Relaxed structures: I-43d Cu15Si4(100) on Fm-3m TiN(100)

1 cell of Cu15Si4(100) on 10 of TiN(100), with [001] along [01-2]; the film is strained by −1.3% and −1.3% in the plane and +1.6% along its normal. The learned potential PET-MAD placed the film on the substrate, for up to three pairs of terminations. DFT then relaxed up to 6 Å on each side of the interface, with the rest of the substrate held and the rest of the film rigid, and the same atoms of each slab alone.

The strained slab of I-43d Cu15Si4(100) alone (75 Cu and 20 Si atoms), relaxed in r2SCAN+rVV10:
95
Lattice="2.9929 8.9787 0 -8.9787 2.9929 0 0 0 25.6" pbc="T T F"
Cu -6.998 5.179 7.047
Si 0.851 4.199 7.238
Cu -4.551 5.614 7.196
Si -2.341 6.421 7.169
Cu -5.937 8.127 7.217
Cu 0.01 6.383 7.531
Cu -1.515 4.301 7.638
Cu -2.348 0.809 7.943
Cu -3.656 2.97 7.937
Cu 2.193 7.788 7.93
Cu -0.247 2.144 7.998
Cu -1.436 8.419 8.116
Cu -7.792 3.086 8.2
Cu -2.599 10.585 8.361
Si -5.669 4.046 8.644
Cu -3.828 7.522 8.584
Si -4.779 9.669 8.663
Cu -6.278 6.492 8.933
Cu -3.366 5.058 9.248
Cu 1.749 5.729 9.201
Si -2.013 2.792 9.578
Cu 0.015 4.103 9.57
Cu -1.433 6.421 9.577
Si 0.512 7.842 9.565
Cu -0.845 0.699 9.911
Cu -0.648 9.901 9.969
Cu -7.599 4.773 10.118
Cu -2.953 8.985 10.308
Cu -6.773 2.41 10.369
Cu -4.338 3.184 10.526
Cu -6.115 10.422 10.554
Cu -5.167 8.117 10.666
Cu -5.348 5.381 10.837
Cu -1.854 4.546 11.222
Cu 0.367 6.08 11.244
Si -3.249 6.606 11.153
Si -7.218 7.037 11.182
Cu -0.368 2.651 11.574
Cu -1.121 7.967 11.584
Cu -2.701 2.077 11.947
Cu 1.222 8.572 11.935
Si -8.43 3.366 11.988
Si -2 10.298 12.029
Cu -4.475 10.185 12.403
Cu -5.966 3.423 12.463
Cu -3.817 4.719 12.672
Cu -6.621 8.907 12.671
Cu -5.22 6.813 12.798
Cu -7.313 5.412 12.924
Cu -3.126 8.215 12.924
Cu 0.385 4.562 13.171
Cu -1.845 6.071 13.171
Si -1.738 3.603 13.539
Cu -0.967 1.3 13.635
Si 0.308 7.038 13.583
Cu -0.457 9.365 13.648
Cu -4.078 2.716 14.016
Cu 2.58 7.951 13.99
Cu -2.962 10.2 14.342
Cu -7.493 3.453 14.369
Si -5.428 4.852 14.433
Si -4.993 8.809 14.387
Cu -6.643 6.924 14.761
Cu -3.921 6.771 14.91
Cu -1.619 7.721 15.013
Cu 0.121 2.947 15.065
Cu -0.644 5.389 15.217
Cu -3.04 4.557 15.262
Cu 1.711 6.197 15.44
Cu -2.141 2.245 15.588
Cu 0.633 8.427 15.672
Si -0.278 0.62 15.994
Cu -5.624 3.044 15.998
Si -1.206 10.072 16.004
Cu -4.969 10.54 15.985
Cu -6.99 4.984 16.348
Cu -3.312 8.815 16.389
Cu -5.547 7.883 16.645
Si 1.002 4.273 16.915
Si -2.367 6.402 16.887
Cu -4.508 5.427 16.984
Cu -1.462 4.201 17.196
Cu 0.032 6.398 17.365
Cu -3.623 3.036 17.455
Cu -2.259 0.969 17.637
Cu -0.101 2.26 17.648
Cu 2.074 7.857 17.613
Cu -1.247 8.399 17.653
Cu -7.729 3.103 17.911
Cu -2.644 10.561 18.049
Si -4.834 9.712 18.305
Si -5.627 3.943 18.394
Cu -6.375 6.183 18.387
Cu -3.925 7.492 18.365
Cu -6.871 8.606 18.532
